Relaxed structures from a DFT study of C at the Σ5 (210)[001] symmetric tilt grain boundary in fcc Rh

They can include metastable forms and reference structures, such as a clean host or a free molecule. Learned potentials proposed many of the starting structures, and made any amorphous part.

A periodic cell (CRh150), relaxed in r2SCAN with the first 25 atoms held:
151
Lattice="9.5015 -4.2492 0 0 8.4984 0 0 0 26.248" pbc="T T T"
Rh 6.651 -1.635 1.146
Rh 0.95 2.614 1.146
Rh 4.751 2.614 1.146
Rh 8.551 2.614 1.146
Rh 2.85 6.863 1.146
Rh 8.551 -3.368 1.787
Rh 2.85 0.881 1.787
Rh 6.651 0.881 1.787
Rh 0.95 5.13 1.787
Rh 4.751 5.13 1.787
Rh 8.551 -3.421 24.378
Rh 2.85 0.828 24.378
Rh 6.651 0.828 24.378
Rh 0.95 5.077 24.378
Rh 4.751 5.077 24.378
Rh 6.651 -1.704 25.025
Rh 0.95 2.545 25.025
Rh 4.751 2.545 25.025
Rh 8.551 2.545 25.025
Rh 2.85 6.794 25.025
Rh 0.95 0.021 26.214
Rh 4.751 0.021 26.214
Rh 8.551 0.021 26.214
Rh 2.85 4.27 26.214
Rh 6.651 4.27 26.214
Rh 4.751 -0.819 2.688
Rh 8.552 -0.819 2.687
Rh 2.851 3.43 2.686
Rh 6.651 3.43 2.687
Rh 0.95 7.679 2.688
Rh 6.651 -2.544 3.571
Rh 0.95 1.705 3.572
Rh 4.751 1.705 3.572
Rh 8.551 1.706 3.571
Rh 2.85 5.955 3.571
Rh 2.85 0.02 4.371
Rh 6.651 0.02 4.37
Rh 0.949 4.271 4.367
Rh 4.751 4.271 4.367
Rh 8.551 4.27 4.371
Rh 4.75 -1.685 5.236
Rh 8.551 -1.686 5.236
Rh 2.85 2.565 5.231
Rh 6.651 2.563 5.236
Rh 0.951 6.813 5.237
Rh 0.952 0.865 6.114
Rh 4.75 0.866 6.114
Rh 8.553 0.867 6.113
Rh 2.851 5.116 6.112
Rh 6.651 5.116 6.113
Rh 2.851 -0.825 6.906
Rh 6.649 -0.824 6.901
Rh 0.951 3.426 6.895
Rh 4.75 3.426 6.895
Rh 8.553 3.425 6.901
Rh 8.551 -2.523 7.775
Rh 2.851 1.729 7.773
Rh 6.653 1.727 7.775
Rh 0.952 5.976 7.78
Rh 4.75 5.976 7.78
Rh 0.953 0.019 8.648
Rh 4.75 0.019 8.647
Rh 8.552 0.02 8.643
Rh 2.851 4.272 8.64
Rh 6.652 4.269 8.643
Rh 6.649 -1.666 9.445
Rh 0.949 2.589 9.431
Rh 4.753 2.589 9.431
Rh 8.554 2.583 9.445
Rh 2.851 6.834 9.456
Rh 8.543 -3.387 10.316
Rh 2.851 0.867 10.325
Rh 6.66 0.862 10.316
Rh 0.946 5.108 10.33
Rh 4.756 5.108 10.33
Rh 4.757 -0.851 11.236
Rh 8.54 -0.839 11.228
Rh 2.851 3.391 11.214
Rh 6.664 3.411 11.228
Rh 0.945 7.648 11.237
Rh 0.921 1.687 11.844
Rh 4.781 1.687 11.843
Rh 6.653 -2.565 11.888
Rh 8.551 1.684 11.887
Rh 2.851 5.89 11.875
Rh 2.852 0.026 12.98
Rh 0.917 4.267 13.035
Rh 4.788 4.268 13.035
Rh 6.661 -0.013 13.084
Rh 8.545 4.236 13.084
C 2.852 1.606 14.147
Rh 0.854 1.693 14.234
Rh 4.848 1.693 14.233
Rh 2.851 5.982 14.241
Rh 6.669 -2.581 14.269
Rh 8.533 1.669 14.269
Rh 4.787 -0.882 14.931
Rh 8.54 -0.839 14.935
Rh 2.852 3.449 14.89
Rh 6.665 3.41 14.936
Rh 0.916 7.616 14.932
Rh 0.957 5.089 15.814
Rh 4.746 5.09 15.814
Rh 8.549 -3.41 15.851
Rh 2.85 0.794 15.928
Rh 6.654 0.838 15.851
Rh 6.649 -1.687 16.715
Rh 0.93 2.575 16.738
Rh 4.771 2.575 16.738
Rh 8.555 2.562 16.715
Rh 2.851 6.8 16.709
Rh 0.936 -0.004 17.527
Rh 4.766 -0.004 17.527
Rh 8.555 0.002 17.522
Rh 2.851 4.24 17.514
Rh 6.648 4.251 17.522
Rh 8.546 -2.548 18.388
Rh 2.851 1.715 18.401
Rh 6.657 1.701 18.388
Rh 0.952 5.945 18.381
Rh 4.749 5.945 18.382
Rh 2.851 -0.855 19.265
Rh 6.65 -0.855 19.264
Rh 0.95 3.397 19.269
Rh 4.752 3.397 19.269
Rh 8.552 3.394 19.263
Rh 0.95 0.83 20.055
Rh 4.753 0.83 20.055
Rh 8.552 0.831 20.05
Rh 2.851 5.082 20.05
Rh 6.652 5.08 20.05
Rh 4.752 -1.726 20.929
Rh 8.552 -1.725 20.933
Rh 2.851 2.526 20.935
Rh 6.652 2.525 20.933
Rh 0.951 6.772 20.928
Rh 2.85 -0.026 21.796
Rh 6.651 -0.025 21.797
Rh 0.951 4.223 21.799
Rh 4.751 4.224 21.799
Rh 8.551 4.224 21.797
Rh 6.651 -2.593 22.591
Rh 0.951 1.655 22.594
Rh 4.751 1.655 22.594
Rh 8.553 1.657 22.591
Rh 2.851 5.905 22.59
Rh 4.751 -0.87 23.48
Rh 8.552 -0.867 23.481
Rh 2.851 3.381 23.483
Rh 6.652 3.381 23.48
Rh 0.951 7.629 23.479

A periodic cell (CRh149), relaxed in r2SCAN with the first 25 atoms held:
150
Lattice="9.5015 -4.2492 0 0 8.4984 0 0 0 26.248" pbc="T T T"
Rh 6.651 -1.635 1.146
Rh 0.95 2.614 1.146
Rh 4.751 2.614 1.146
Rh 8.551 2.614 1.146
Rh 2.85 6.863 1.146
Rh 8.551 -3.368 1.787
Rh 2.85 0.881 1.787
Rh 6.651 0.881 1.787
Rh 0.95 5.13 1.787
Rh 4.751 5.13 1.787
Rh 8.551 -3.421 24.378
Rh 2.85 0.828 24.378
Rh 6.651 0.828 24.378
Rh 0.95 5.077 24.378
Rh 4.751 5.077 24.378
Rh 6.651 -1.704 25.025
Rh 0.95 2.545 25.025
Rh 4.751 2.545 25.025
Rh 8.551 2.545 25.025
Rh 2.85 6.794 25.025
Rh 0.95 0.021 26.214
Rh 4.751 0.021 26.214
Rh 8.551 0.021 26.214
Rh 2.85 4.27 26.214
Rh 6.651 4.27 26.214
Rh 4.75 -0.815 2.699
Rh 8.552 -0.818 2.705
Rh 2.85 3.432 2.705
Rh 6.652 3.434 2.699
Rh 0.95 7.68 2.7
Rh 6.65 -2.535 3.586
Rh 0.95 1.712 3.586
Rh 4.751 1.715 3.586
Rh 8.552 1.71 3.59
Rh 2.849 5.959 3.59
Rh 2.849 0.031 4.388
Rh 6.649 0.029 4.392
Rh 0.95 4.271 4.411
Rh 4.752 4.278 4.391
Rh 8.552 4.28 4.389
Rh 4.749 -1.673 5.258
Rh 8.548 -1.675 5.269
Rh 2.852 2.575 5.269
Rh 6.652 2.575 5.258
Rh 0.95 6.825 5.261
Rh 0.95 0.883 6.148
Rh 4.747 0.884 6.141
Rh 6.655 5.133 6.141
Rh 8.549 0.875 6.151
Rh 2.853 5.125 6.15
Rh 2.847 -0.807 6.929
Rh 6.642 -0.807 6.944
Rh 4.759 3.442 6.943
Rh 8.554 3.442 6.929
Rh 0.95 3.433 6.963
Rh 8.56 -2.506 7.834
Rh 2.842 1.743 7.834
Rh 6.656 1.744 7.81
Rh 0.951 5.993 7.813
Rh 4.747 5.992 7.809
Rh 4.739 0.045 8.677
Rh 8.556 0.026 8.708
Rh 0.95 0.054 8.711
Rh 2.845 4.275 8.708
Rh 6.663 4.294 8.677
Rh 6.654 -1.648 9.481
Rh 4.748 2.601 9.48
Rh 8.561 2.616 9.476
Rh 2.841 6.865 9.477
Rh 0.95 2.593 9.567
Rh 8.599 -3.352 10.426
Rh 2.801 0.898 10.426
Rh 6.657 0.874 10.356
Rh 0.95 5.133 10.369
Rh 4.744 5.124 10.355
Rh 4.757 -0.817 11.243
Rh 6.644 3.433 11.243
Rh 0.95 7.715 11.293
Rh 8.593 -0.855 11.351
Rh 2.808 3.393 11.352
Rh 6.653 -2.534 11.894
Rh 4.749 1.715 11.893
Rh 8.535 1.719 11.891
Rh 2.867 5.967 11.891
Rh 2.943 -0.044 13.035
Rh 0.95 1.78 13.027
Rh 8.458 4.206 13.035
Rh 6.619 0.008 13.076
Rh 4.783 4.258 13.076
Rh 0.951 4.441 13.071
Rh 6.628 -2.586 14.258
Rh 4.771 1.663 14.258
Rh 8.528 1.689 14.265
Rh 2.872 5.939 14.265
Rh 8.559 -0.86 14.774
Rh 2.844 3.39 14.775
Rh 0.95 7.664 14.808
Rh 4.755 -0.852 14.918
C 0.949 1.244 14.879
Rh 6.647 3.397 14.918
Rh 8.599 -3.395 15.708
Rh 2.8 0.855 15.708
Rh 6.661 0.824 15.804
Rh 0.95 5.089 15.782
Rh 4.739 5.074 15.804
Rh 0.949 2.537 16.548
Rh 6.66 -1.708 16.679
Rh 4.742 2.542 16.679
Rh 8.552 2.555 16.693
Rh 2.848 6.805 16.693
Rh 0.949 -0.016 17.488
Rh 4.75 -0.013 17.492
Rh 8.568 -0.03 17.454
Rh 2.833 4.219 17.453
Rh 6.652 4.236 17.493
Rh 8.554 -2.558 18.338
Rh 2.846 1.691 18.338
Rh 0.95 5.935 18.348
Rh 6.654 1.691 18.351
Rh 4.747 5.941 18.351
Rh 2.848 -0.862 19.234
Rh 6.651 -0.866 19.224
Rh 0.949 3.378 19.217
Rh 4.75 3.382 19.224
Rh 8.553 3.388 19.234
Rh 0.95 0.828 20.016
Rh 4.749 0.824 20.019
Rh 8.549 0.82 20.011
Rh 2.853 5.068 20.011
Rh 6.652 5.073 20.02
Rh 4.75 -1.73 20.907
Rh 8.548 -1.728 20.897
Rh 2.854 2.521 20.896
Rh 6.651 2.519 20.907
Rh 0.95 6.769 20.907
Rh 2.85 -0.027 21.78
Rh 6.648 -0.029 21.775
Rh 0.95 4.218 21.769
Rh 4.753 4.22 21.775
Rh 8.551 4.222 21.779
Rh 6.651 -2.595 22.577
Rh 0.95 1.654 22.573
Rh 4.751 1.655 22.577
Rh 8.551 1.653 22.572
Rh 2.851 5.902 22.572
Rh 4.751 -0.87 23.468
Rh 8.552 -0.873 23.461
Rh 2.85 3.376 23.462
Rh 6.651 3.378 23.467
Rh 0.95 7.627 23.466

A slab (CRh150, net moment 5.9 μB), relaxed in r2SCAN with the first 25 atoms held:
151
Lattice="9.5015 -4.2492 0 0 8.4984 0 0 0 37.74" pbc="T T F"
Rh 8.548 -3.457 17.471
Rh 2.847 0.792 17.471
Rh 6.647 0.792 17.471
Rh 0.946 5.041 17.471
Rh 4.747 5.041 17.471
Rh 6.647 -1.758 18.122
Rh 0.947 2.491 18.122
Rh 4.747 2.491 18.122
Rh 8.548 2.491 18.122
Rh 2.847 6.74 18.122
Rh 0.947 0.028 19.313
Rh 4.747 0.028 19.313
Rh 8.548 0.028 19.313
Rh 2.847 4.278 19.313
Rh 6.647 4.278 19.313
Rh 6.647 -1.56 20.485
Rh 0.947 2.688 20.485
Rh 4.747 2.688 20.485
Rh 8.548 2.688 20.485
Rh 2.847 6.938 20.485
Rh 8.548 -3.306 21.118
Rh 2.847 0.943 21.118
Rh 6.647 0.943 21.118
Rh 0.946 5.192 21.118
Rh 4.747 5.192 21.118
C 8.546 0.039 6.311
Rh 6.633 -0.088 6.39
Rh 0.957 4.161 6.39
Rh 2.869 -0.087 6.496
Rh 4.72 4.162 6.496
Rh 8.546 4.255 6.477
Rh 8.546 1.749 7.207
Rh 6.606 -2.665 7.259
Rh 0.985 1.585 7.26
Rh 4.743 1.617 7.261
Rh 2.848 5.867 7.261
Rh 4.76 -0.954 8.022
Rh 2.83 3.294 8.021
Rh 6.629 3.306 8.019
Rh 0.96 7.555 8.02
Rh 8.546 -0.979 8.062
Rh 8.546 -3.474 8.921
Rh 2.853 0.783 8.925
Rh 6.621 0.789 8.916
Rh 0.97 5.039 8.917
Rh 4.737 5.032 8.925
Rh 6.644 -1.749 9.771
Rh 0.947 2.5 9.772
Rh 4.753 2.494 9.788
Rh 8.546 2.482 9.763
Rh 2.837 6.743 9.788
Rh 0.944 -0.065 10.6
Rh 4.746 -0.075 10.599
Rh 8.547 -0.061 10.584
Rh 2.846 4.175 10.598
Rh 6.647 4.184 10.599
Rh 8.546 -2.621 11.46
Rh 2.847 1.626 11.459
Rh 6.649 1.628 11.454
Rh 0.942 5.877 11.454
Rh 4.745 5.875 11.459
Rh 2.848 -0.929 12.318
Rh 6.649 -0.932 12.32
Rh 0.944 3.317 12.32
Rh 4.745 3.32 12.318
Rh 8.547 3.323 12.322
Rh 0.946 0.762 13.128
Rh 4.749 0.761 13.129
Rh 8.547 0.763 13.125
Rh 2.844 5.01 13.129
Rh 6.647 5.011 13.128
Rh 4.747 -1.78 14.019
Rh 8.547 -1.778 14.02
Rh 2.846 2.469 14.02
Rh 6.648 2.466 14.013
Rh 0.945 6.715 14.012
Rh 2.847 -0.082 14.872
Rh 6.647 -0.082 14.874
Rh 0.948 4.167 14.874
Rh 4.748 4.167 14.871
Rh 8.548 4.167 14.875
Rh 6.646 -2.648 15.672
Rh 0.946 1.601 15.672
Rh 4.747 1.602 15.671
Rh 8.547 1.6 15.673
Rh 2.846 5.852 15.67
Rh 4.746 -0.912 16.568
Rh 8.548 -0.912 16.568
Rh 2.848 3.337 16.568
Rh 6.648 3.336 16.566
Rh 0.947 7.586 16.566
Rh 4.747 -0.757 22.038
Rh 8.548 -0.757 22.037
Rh 2.847 3.492 22.038
Rh 6.648 3.493 22.038
Rh 0.947 7.742 22.038
Rh 6.648 -2.474 22.91
Rh 0.947 1.776 22.91
Rh 4.747 1.776 22.91
Rh 8.548 1.775 22.91
Rh 2.847 6.025 22.91
Rh 2.847 0.09 23.712
Rh 6.648 0.09 23.712
Rh 0.947 4.339 23.712
Rh 4.747 4.339 23.712
Rh 8.548 4.339 23.712
Rh 4.747 -1.618 24.595
Rh 8.547 -1.618 24.595
Rh 2.846 2.631 24.595
Rh 6.647 2.631 24.595
Rh 0.946 6.881 24.595
Rh 0.947 0.937 25.454
Rh 4.747 0.937 25.454
Rh 8.548 0.937 25.454
Rh 2.847 5.186 25.454
Rh 6.648 5.186 25.454
Rh 2.846 -0.752 26.27
Rh 6.647 -0.752 26.27
Rh 0.946 3.498 26.27
Rh 4.746 3.498 26.27
Rh 8.547 3.498 26.27
Rh 8.547 -2.447 27.141
Rh 2.846 1.802 27.141
Rh 6.647 1.802 27.141
Rh 0.946 6.052 27.141
Rh 4.747 6.052 27.141
Rh 0.945 0.113 27.977
Rh 4.746 0.113 27.977
Rh 8.547 0.113 27.977
Rh 2.846 4.362 27.977
Rh 6.646 4.362 27.977
Rh 6.646 -1.592 28.814
Rh 0.946 2.657 28.814
Rh 4.746 2.657 28.814
Rh 8.547 2.657 28.814
Rh 2.846 6.906 28.814
Rh 8.546 -3.331 29.726
Rh 2.845 0.918 29.726
Rh 6.646 0.918 29.726
Rh 0.945 5.168 29.726
Rh 4.745 5.168 29.726
Rh 4.746 -0.763 30.489
Rh 8.547 -0.763 30.489
Rh 2.846 3.486 30.489
Rh 6.646 3.486 30.489
Rh 0.945 7.735 30.489
Rh 6.647 -2.457 31.247
Rh 0.946 1.792 31.247
Rh 4.747 1.792 31.247
Rh 8.547 1.792 31.247
Rh 2.846 6.042 31.247

A slab (CRh150, net moment 8.3 μB), relaxed in r2SCAN with the first 25 atoms held:
151
Lattice="9.5015 -4.2492 0 0 8.4984 0 0 0 37.74" pbc="T T F"
Rh 8.548 -3.457 17.471
Rh 2.847 0.792 17.471
Rh 6.647 0.792 17.471
Rh 0.946 5.041 17.471
Rh 4.747 5.041 17.471
Rh 6.647 -1.758 18.122
Rh 0.947 2.491 18.122
Rh 4.747 2.491 18.122
Rh 8.548 2.491 18.122
Rh 2.847 6.74 18.122
Rh 0.947 0.028 19.313
Rh 4.747 0.028 19.313
Rh 8.548 0.028 19.313
Rh 2.847 4.278 19.313
Rh 6.647 4.278 19.313
Rh 6.647 -1.56 20.485
Rh 0.947 2.688 20.485
Rh 4.747 2.688 20.485
Rh 8.548 2.688 20.485
Rh 2.847 6.938 20.485
Rh 8.548 -3.306 21.118
Rh 2.847 0.943 21.118
Rh 6.647 0.943 21.118
Rh 0.946 5.192 21.118
Rh 4.747 5.192 21.118
Rh 8.544 4.056 6.341
Rh 2.861 -0.095 6.479
Rh 6.582 0.011 6.463
Rh 4.73 4.154 6.48
Rh 1.009 4.261 6.463
C 8.546 -2.658 7.049
Rh 6.559 -2.61 7.14
Rh 1.031 1.639 7.14
Rh 4.719 1.616 7.26
Rh 8.547 1.592 7.272
Rh 2.872 5.866 7.259
Rh 4.744 -0.942 8.033
Rh 8.546 -0.895 8.005
Rh 2.846 3.307 8.032
Rh 6.634 3.269 7.995
Rh 0.956 7.519 7.995
Rh 8.546 -3.493 8.941
Rh 2.832 0.782 8.921
Rh 6.641 0.779 8.931
Rh 0.95 5.029 8.931
Rh 4.759 5.031 8.922
Rh 6.629 -1.749 9.787
Rh 0.962 2.5 9.788
Rh 4.745 2.498 9.778
Rh 8.546 2.49 9.772
Rh 2.845 6.747 9.777
Rh 0.947 -0.072 10.582
Rh 4.743 -0.064 10.604
Rh 8.546 -0.075 10.607
Rh 2.848 4.186 10.604
Rh 6.645 4.177 10.582
Rh 8.547 -2.62 11.452
Rh 2.846 1.626 11.456
Rh 6.647 1.628 11.463
Rh 0.946 5.878 11.464
Rh 4.746 5.875 11.456
Rh 2.844 -0.929 12.318
Rh 6.645 -0.926 12.32
Rh 0.948 3.323 12.32
Rh 4.749 3.32 12.318
Rh 8.547 3.321 12.317
Rh 0.946 0.76 13.126
Rh 4.744 0.763 13.131
Rh 8.547 0.766 13.136
Rh 2.849 5.013 13.131
Rh 6.646 5.01 13.126
Rh 4.745 -1.782 14.018
Rh 8.547 -1.785 14.007
Rh 2.847 2.468 14.018
Rh 6.647 2.47 14.019
Rh 0.946 6.719 14.019
Rh 2.847 -0.081 14.873
Rh 6.649 -0.084 14.872
Rh 0.946 4.165 14.871
Rh 4.748 4.168 14.873
Rh 8.548 4.167 14.873
Rh 6.648 -2.649 15.671
Rh 0.945 1.6 15.67
Rh 4.747 1.602 15.672
Rh 8.547 1.6 15.673
Rh 2.846 5.851 15.672
Rh 4.747 -0.913 16.566
Rh 8.548 -0.914 16.566
Rh 2.847 3.337 16.566
Rh 6.648 3.336 16.568
Rh 0.946 7.586 16.568
Rh 4.747 -0.757 22.038
Rh 8.548 -0.757 22.037
Rh 2.847 3.493 22.038
Rh 6.648 3.492 22.038
Rh 0.947 7.742 22.038
Rh 6.648 -2.474 22.91
Rh 0.947 1.775 22.91
Rh 4.747 1.775 22.91
Rh 8.548 1.776 22.91
Rh 2.847 6.025 22.91
Rh 2.847 0.09 23.712
Rh 6.648 0.09 23.712
Rh 0.947 4.339 23.712
Rh 4.747 4.339 23.712
Rh 8.548 4.339 23.712
Rh 4.747 -1.618 24.595
Rh 8.547 -1.618 24.595
Rh 2.846 2.631 24.595
Rh 6.647 2.631 24.595
Rh 0.946 6.881 24.595
Rh 0.947 0.937 25.454
Rh 4.747 0.937 25.454
Rh 8.548 0.937 25.454
Rh 2.847 5.186 25.454
Rh 6.648 5.186 25.454
Rh 2.846 -0.752 26.27
Rh 6.647 -0.752 26.27
Rh 0.946 3.498 26.27
Rh 4.746 3.498 26.27
Rh 8.547 3.498 26.27
Rh 8.547 -2.447 27.141
Rh 2.846 1.802 27.141
Rh 6.647 1.802 27.141
Rh 0.946 6.051 27.141
Rh 4.747 6.052 27.141
Rh 0.945 0.113 27.977
Rh 4.746 0.113 27.977
Rh 8.547 0.113 27.977
Rh 2.846 4.362 27.977
Rh 6.646 4.362 27.977
Rh 6.646 -1.592 28.814
Rh 0.946 2.657 28.814
Rh 4.746 2.657 28.814
Rh 8.547 2.657 28.814
Rh 2.846 6.906 28.814
Rh 8.546 -3.331 29.726
Rh 2.845 0.918 29.726
Rh 6.646 0.918 29.726
Rh 0.945 5.168 29.726
Rh 4.745 5.168 29.726
Rh 4.746 -0.764 30.489
Rh 8.547 -0.764 30.489
Rh 2.846 3.486 30.489
Rh 6.646 3.486 30.489
Rh 0.946 7.735 30.489
Rh 6.647 -2.457 31.247
Rh 0.946 1.792 31.247
Rh 4.747 1.792 31.247
Rh 8.547 1.792 31.247
Rh 2.846 6.042 31.247

A slab (CRh149, net moment 9.3 μB), relaxed in r2SCAN with the first 25 atoms held:
150
Lattice="9.5015 -4.2492 0 0 8.4984 0 0 0 37.74" pbc="T T F"
Rh 8.548 -3.457 17.471
Rh 2.847 0.792 17.471
Rh 6.647 0.792 17.471
Rh 0.946 5.041 17.471
Rh 4.747 5.041 17.471
Rh 6.647 -1.758 18.122
Rh 0.947 2.491 18.122
Rh 4.747 2.491 18.122
Rh 8.548 2.491 18.122
Rh 2.847 6.74 18.122
Rh 0.947 0.028 19.313
Rh 4.747 0.028 19.313
Rh 8.548 0.028 19.313
Rh 2.847 4.278 19.313
Rh 6.647 4.278 19.313
Rh 6.647 -1.56 20.485
Rh 0.947 2.688 20.485
Rh 4.747 2.688 20.485
Rh 8.548 2.688 20.485
Rh 2.847 6.938 20.485
Rh 8.548 -3.306 21.118
Rh 2.847 0.943 21.118
Rh 6.647 0.943 21.118
Rh 0.946 5.192 21.118
Rh 4.747 5.192 21.118
Rh 2.846 -0.076 6.494
Rh 6.646 -0.076 6.494
Rh 0.945 4.173 6.494
Rh 4.746 4.173 6.494
Rh 8.546 4.173 6.494
Rh 6.646 -2.636 7.256
Rh 0.945 1.614 7.256
Rh 4.746 1.614 7.256
Rh 8.546 1.614 7.256
Rh 2.845 5.863 7.256
Rh 4.745 -0.954 8.012
Rh 8.545 -0.954 8.012
Rh 2.845 3.295 8.012
Rh 6.645 3.295 8.012
Rh 0.944 7.544 8.012
Rh 8.546 -3.464 8.923
Rh 2.845 0.785 8.923
Rh 6.646 0.785 8.923
Rh 0.945 5.034 8.923
Rh 4.745 5.034 8.923
Rh 6.646 -1.755 9.776
Rh 0.945 2.495 9.776
Rh 4.745 2.495 9.776
Rh 8.546 2.495 9.776
Rh 2.845 6.744 9.776
Rh 0.945 -0.071 10.595
Rh 4.746 -0.071 10.595
Rh 8.547 -0.071 10.595
Rh 2.846 4.178 10.595
Rh 6.646 4.178 10.595
Rh 8.546 -2.624 11.459
Rh 2.845 1.626 11.459
Rh 6.646 1.625 11.459
Rh 0.945 5.875 11.459
Rh 4.746 5.875 11.459
Rh 2.846 -0.932 12.316
Rh 6.647 -0.932 12.316
Rh 0.946 3.318 12.316
Rh 4.747 3.318 12.316
Rh 8.547 3.318 12.316
Rh 0.946 0.76 13.127
Rh 4.746 0.76 13.127
Rh 8.547 0.76 13.127
Rh 2.846 5.009 13.127
Rh 6.647 5.009 13.127
Rh 4.747 -1.781 14.018
Rh 8.547 -1.781 14.018
Rh 2.846 2.468 14.018
Rh 6.647 2.468 14.018
Rh 0.946 6.717 14.018
Rh 2.847 -0.083 14.872
Rh 6.648 -0.083 14.872
Rh 0.947 4.166 14.872
Rh 4.748 4.167 14.872
Rh 8.548 4.167 14.872
Rh 6.647 -2.648 15.67
Rh 0.946 1.601 15.67
Rh 4.747 1.601 15.67
Rh 8.547 1.601 15.67
Rh 2.846 5.85 15.67
Rh 4.747 -0.913 16.567
Rh 8.548 -0.913 16.567
Rh 2.847 3.337 16.567
Rh 6.648 3.337 16.567
Rh 0.947 7.586 16.567
Rh 4.747 -0.755 22.034
Rh 8.549 -0.755 22.036
Rh 2.847 3.494 22.036
Rh 6.648 3.494 22.034
Rh 0.947 7.74 22.037
Rh 6.648 -2.474 22.906
Rh 0.946 1.772 22.906
Rh 4.747 1.775 22.906
Rh 8.548 1.776 22.909
Rh 2.847 6.025 22.908
Rh 2.847 0.09 23.71
Rh 6.646 0.09 23.71
Rh 0.947 4.34 23.721
Rh 4.749 4.34 23.71
Rh 8.548 4.339 23.71
Rh 4.743 -1.614 24.587
Rh 8.545 -1.612 24.589
Rh 2.849 2.637 24.588
Rh 6.65 2.635 24.587
Rh 0.946 6.885 24.595
Rh 4.746 0.939 25.445
Rh 6.648 5.188 25.445
Rh 0.947 0.948 25.451
Rh 8.545 0.937 25.456
Rh 2.849 5.186 25.456
Rh 2.842 -0.751 26.28
Rh 6.643 -0.747 26.273
Rh 0.946 3.494 26.258
Rh 4.75 3.502 26.273
Rh 8.551 3.498 26.28
Rh 8.535 -2.433 27.119
Rh 2.859 1.817 27.119
Rh 6.645 1.804 27.126
Rh 0.946 6.048 27.147
Rh 4.749 6.053 27.126
Rh 0.946 0.092 27.968
Rh 4.737 0.107 27.96
Rh 8.554 0.101 27.984
Rh 2.839 4.351 27.984
Rh 6.656 4.356 27.96
Rh 6.639 -1.604 28.808
Rh 4.753 2.645 28.808
Rh 8.526 2.627 28.816
Rh 2.867 6.877 28.816
Rh 0.946 2.696 28.883
Rh 6.62 0.919 29.699
Rh 0.945 5.143 29.737
Rh 4.772 5.168 29.699
Rh 8.494 -3.303 29.784
Rh 2.9 0.947 29.783
C 0.946 0.935 29.865
Rh 4.745 -0.766 30.496
Rh 8.451 -0.713 30.505
Rh 2.942 3.537 30.505
Rh 6.648 3.483 30.495
Rh 0.945 7.622 30.599
Rh 6.602 -2.428 31.274
Rh 4.792 1.822 31.274
Rh 8.506 1.781 31.262
Rh 2.887 6.03 31.261
